Relaxed surfaces of Ti9O2N4 (C2/m)

Miller indices refer to the conventional cell with roughly a = 9.8 Å, b = 3.0 Å, c = 12.6 Å, beta = 115.2°. A slab's termination, or an adsorbate's site, needn't be the most stable one. Unless it was free, the lattice is the bulk crystal's, which may come from another functional.

A (310) slab with O2 beyond the crystal's formula (N20O12Ti45), relaxed in r2SCAN:
77
Lattice="6.7274 0 0 2.9602 11.7725 0 0 0 27.3876" pbc="T T F"
N 0.133 0.045 9.283
O 4.09 1.319 9.31
N 5.634 3.94 9.309
N 2.92 5.257 9.323
O 7 6.582 9.345
O 4.358 7.919 9.262
Ti 6.15 1.965 9.433
N 8.346 9.193 9.353
Ti 4.935 5.878 9.533
Ti 3.598 9.85 9.527
Ti 2.048 0.677 9.56
Ti 3.686 3.396 9.558
Ti 7.592 4.625 9.574
Ti 2.401 7.255 9.594
Ti 6.368 8.539 9.596
Ti 7.903 11.174 9.572
Ti 0.083 0.133 11.532
Ti 4.155 1.343 11.491
Ti 2.937 5.248 11.48
Ti 6.908 6.548 11.53
Ti 4.331 7.933 11.548
Ti 8.369 9.225 11.508
O 2.15 0.713 11.584
Ti 1.629 2.719 11.636
N 3.603 3.312 11.588
Ti 5.629 3.871 11.578
N 7.657 4.631 11.559
O 2.257 7.232 11.641
N 6.388 8.554 11.571
Ti 5.811 10.53 11.628
N 7.798 11.184 11.614
Ti 7.553 4.592 13.575
Ti 6.298 8.539 13.587
O 0.111 0.057 13.68
Ti 2.156 0.715 13.705
N 1.581 2.695 13.711
Ti 3.586 3.331 13.694
N 5.591 3.967 13.676
Ti 5.017 5.947 13.682
O 7.062 6.605 13.707
Ti 2.384 7.235 13.72
N 4.34 7.904 13.659
N 5.793 10.531 13.729
Ti 7.749 11.199 13.667
Ti 6.347 2.07 13.812
Ti 3.835 9.896 13.8
O 7.876 11.203 15.747
N 6.243 2.032 15.828
Ti 1.543 2.791 15.81
N 3.569 3.35 15.799
Ti 5.544 3.943 15.752
O 5.022 5.949 15.803
N 2.334 7.251 15.774
Ti 4.322 7.905 15.759
N 3.745 9.881 15.817
Ti 5.801 10.501 15.839
Ti 0.265 0.114 15.858
Ti 4.235 1.414 15.908
Ti 3.017 5.319 15.896
Ti 7.09 6.529 15.855
Ti 8.491 9.209 15.88
Ti 6.308 2.037 17.813
Ti 3.487 3.266 17.829
Ti 5.124 5.985 17.828
Ti 2.23 7.261 17.816
Ti 3.765 9.896 17.791
Ti 7.732 11.18 17.794
Ti 2.238 0.785 17.855
Ti 6.535 8.585 17.861
O 0.173 0.08 18.043
Ti 7.75 4.697 17.954
N 8.514 9.241 18.034
N 4.253 1.405 18.065
N 1.539 2.722 18.078
O 3.082 5.343 18.077
N 7.04 6.617 18.104
O 5.774 10.515 18.125

A (310) slab with N2Ti9O4 beyond the crystal's formula (N18O12Ti45), relaxed in r2SCAN:
75
Lattice="6.7274 0 0 2.9602 11.7725 0 0 0 27.3876" pbc="T T F"
N 0.102 0.037 9.259
O 4.105 1.336 9.313
N 2.893 5.267 9.296
O 4.416 7.9 9.27
O 5.745 10.497 9.33
N 8.393 9.172 9.353
Ti 6.171 1.955 9.515
Ti 7.622 4.658 9.55
Ti 4.853 5.922 9.491
Ti 3.652 9.861 9.546
Ti 1.999 0.616 9.577
Ti 3.562 3.339 9.57
Ti 2.417 7.277 9.613
Ti 6.408 8.552 9.601
Ti 7.899 11.15 9.553
Ti 0.061 0.118 11.498
Ti 4.165 1.398 11.472
Ti 2.899 5.228 11.461
Ti 8.394 9.203 11.526
O 2.152 0.716 11.577
Ti 1.578 2.726 11.602
N 3.577 3.328 11.606
Ti 5.599 3.975 11.574
N 7.629 4.644 11.57
Ti 6.997 6.569 11.558
Ti 4.391 7.83 11.571
N 6.412 8.54 11.59
Ti 5.792 10.502 11.601
N 7.764 11.187 11.571
O 2.321 7.228 11.683
O 0.081 0.058 13.649
Ti 7.572 4.578 13.596
Ti 6.313 8.551 13.617
Ti 7.722 11.236 13.617
Ti 2.112 0.714 13.657
N 1.576 2.682 13.7
Ti 3.586 3.331 13.694
N 5.597 3.98 13.688
Ti 5.061 5.948 13.731
O 7.092 6.604 13.738
N 4.356 7.894 13.676
N 5.777 10.541 13.712
Ti 6.327 2.084 13.792
Ti 2.411 7.199 13.77
Ti 3.819 9.884 13.771
O 7.812 11.207 15.705
Ti 0.176 0.093 15.829
N 6.271 2.018 15.818
Ti 1.573 2.687 15.814
N 3.595 3.335 15.781
Ti 5.594 3.936 15.785
O 5.02 5.946 15.811
N 2.368 7.247 15.816
Ti 4.341 7.933 15.787
N 3.721 9.895 15.798
Ti 5.741 10.605 15.817
Ti 4.273 1.435 15.926
Ti 3.007 5.264 15.916
Ti 7.112 6.544 15.89
Ti 8.467 9.232 15.862
Ti 6.277 2.004 17.838
Ti 3.61 3.323 17.817
Ti 5.174 6.046 17.81
Ti 2.234 7.285 17.834
Ti 6.481 8.574 17.842
Ti 3.725 9.882 17.787
Ti 7.716 11.158 17.774
Ti 2.32 0.74 17.896
Ti 7.729 4.707 17.872
N 8.467 9.263 18.034
N 4.28 1.395 18.091
O 3.068 5.326 18.074
N 7.07 6.625 18.128
O 4.388 7.937 18.057
O 5.717 10.535 18.118

A (310) slab with N2Ti18O6 beyond the crystal's formula (N18O14Ti54), relaxed in r2SCAN:
86
Lattice="6.7274 0 0 2.9602 11.7725 0 0 0 29.523" pbc="T T F"
O 4.405 7.942 9.225
O 4.178 1.342 9.253
N 2.904 5.272 9.288
O 8.344 9.214 9.294
Ti 6.231 1.948 9.535
Ti 4.846 5.938 9.502
Ti 2.122 0.666 9.598
Ti 3.59 3.343 9.57
Ti 7.635 4.661 9.555
Ti 2.427 7.256 9.593
Ti 6.342 8.535 9.577
Ti 3.667 9.877 9.558
Ti 7.798 11.183 9.62
Ti 4.18 1.362 11.449
Ti 0.114 0.088 11.507
Ti 2.92 5.248 11.46
Ti 6.951 6.562 11.529
Ti 4.336 7.93 11.543
Ti 8.359 9.235 11.472
O 2.162 0.716 11.636
Ti 1.592 2.711 11.599
N 3.587 3.315 11.6
Ti 5.621 3.923 11.573
N 7.646 4.643 11.57
O 2.283 7.25 11.644
N 6.388 8.548 11.566
Ti 5.794 10.531 11.609
N 7.793 11.194 11.646
Ti 7.572 4.592 13.586
N 4.333 7.908 13.644
Ti 6.282 8.544 13.575
O 0.1 0.06 13.675
Ti 2.142 0.707 13.716
N 1.588 2.69 13.711
Ti 3.611 3.292 13.675
N 5.607 3.97 13.664
Ti 5 5.944 13.685
O 7.053 6.616 13.708
Ti 2.372 7.299 13.715
N 5.799 10.53 13.726
Ti 7.759 11.187 13.668
Ti 6.35 2.068 13.796
Ti 3.82 9.903 13.787
Ti 5.554 3.955 15.727
Ti 4.316 7.893 15.736
Ti 0.177 0.08 15.838
Ti 1.566 2.731 15.848
N 3.589 3.334 15.812
Ti 3.034 5.316 15.807
O 5.077 5.964 15.848
N 2.337 7.265 15.797
Ti 5.764 10.497 15.808
O 7.811 11.18 15.815
Ti 4.331 1.432 15.937
N 6.297 2.053 15.859
Ti 7.105 6.609 15.855
Ti 8.582 9.252 15.948
N 3.803 9.888 15.879
Ti 6.283 2.1 17.95
N 1.59 2.708 17.923
Ti 3.585 3.312 17.924
O 3.014 5.307 17.887
N 7.071 6.602 17.877
Ti 2.342 7.264 17.914
O 5.853 10.546 17.879
N 4.258 1.38 17.953
Ti 5.063 5.936 18.016
N 8.476 9.248 17.957
Ti 3.801 9.865 17.98
Ti 7.913 11.234 17.994
Ti 2.257 0.776 18.063
Ti 7.723 4.662 18.074
Ti 6.505 8.561 18.051
Ti 3.054 5.357 19.925
Ti 7.066 6.612 19.903
Ti 8.522 9.261 19.946
Ti 5.709 10.54 19.93
Ti 0.331 0.085 20.021
Ti 4.269 1.362 19.968
Ti 1.586 2.681 19.953
Ti 5.672 4.076 19.988
Ti 4.47 7.919 19.965
N 2.273 0.751 20.235
O 6.52 8.582 20.229
O 7.726 4.681 20.27
O 3.731 9.854 20.298
